Relaxed structures: C2/m NbAs2(20-1) on Fm-3m MgO(100)

4 cells of NbAs2(20-1) on 10 of MgO(100), with [010] along [01-3]; the film is strained by −2.8% and −3.5% in the plane and +1.7% along its normal. The learned potential PET-MAD placed the film on the substrate, for up to three pairs of terminations. DFT then relaxed up to 6 Å on each side of the interface, with the rest of the substrate held and the rest of the film rigid, and the same atoms of each slab alone.

The strained slab of C2/m NbAs2(20-1) alone (48 As and 24 Nb atoms), relaxed in r2SCAN+rVV10:
72
Lattice="2.9591 5.9181 0 -11.8363 5.9181 0 0 0 25.6" pbc="T T F"
As 0.188 1.021 6.736
As -1.535 3.732 6.703
As 1.667 3.98 6.736
As -8.195 5.213 6.703
As -4.989 5.459 6.739
As -0.056 6.691 6.703
As -6.716 8.172 6.703
As -3.51 8.418 6.739
Nb -4.037 3.133 7.532
Nb -2.558 6.092 7.532
Nb -9.217 7.573 7.532
Nb -7.737 10.532 7.532
Nb -1.566 1.898 8.683
Nb -0.086 4.857 8.683
Nb -6.745 6.337 8.683
Nb -5.266 9.296 8.683
As 0.887 2.521 9.261
As -5.771 4 9.26
As 2.367 5.48 9.261
As -4.291 6.959 9.26
As -2.575 4.252 9.486
As -9.234 5.732 9.486
As -1.095 7.211 9.486
As -7.754 8.691 9.486
As -1.776 2.004 11.401
As -0.296 4.963 11.401
As -6.954 6.443 11.401
As -5.475 9.402 11.401
As -5.23 3.727 11.613
As -3.751 6.686 11.613
As -10.409 8.166 11.613
As -8.929 11.125 11.613
Nb -2.767 4.348 12.238
Nb -9.425 5.827 12.238
Nb -1.288 7.307 12.238
Nb -7.946 8.786 12.238
Nb -0.323 3.131 13.379
Nb -6.98 4.61 13.379
Nb 1.157 6.09 13.379
Nb -5.501 7.569 13.379
As -4.52 5.227 14.001
As -11.178 6.707 14.001
As -3.041 8.186 14.001
As -9.699 9.666 14.001
As -2.782 2.512 14.221
As -1.303 5.471 14.221
As -7.961 6.95 14.221
As -6.481 9.909 14.221
As -0.518 3.233 16.111
As -7.176 4.712 16.111
As 0.962 6.192 16.111
As -5.696 7.671 16.111
As -3.986 4.967 16.316
As -10.643 6.446 16.316
As -2.506 7.926 16.316
As -9.164 9.405 16.316
Nb -3.004 2.628 16.929
Nb -1.525 5.587 16.929
Nb -8.182 7.067 16.929
Nb -6.703 10.026 16.929
Nb -0.529 1.392 18.076
Nb 0.95 4.351 18.076
Nb -5.708 5.83 18.076
Nb -4.228 8.789 18.076
As -4.747 3.502 18.756
As -3.267 6.462 18.756
As -9.925 7.941 18.756
As -8.446 10.9 18.756
As -1.506 3.729 18.918
As -8.164 5.209 18.918
As -0.026 6.688 18.918
As -6.684 8.168 18.918
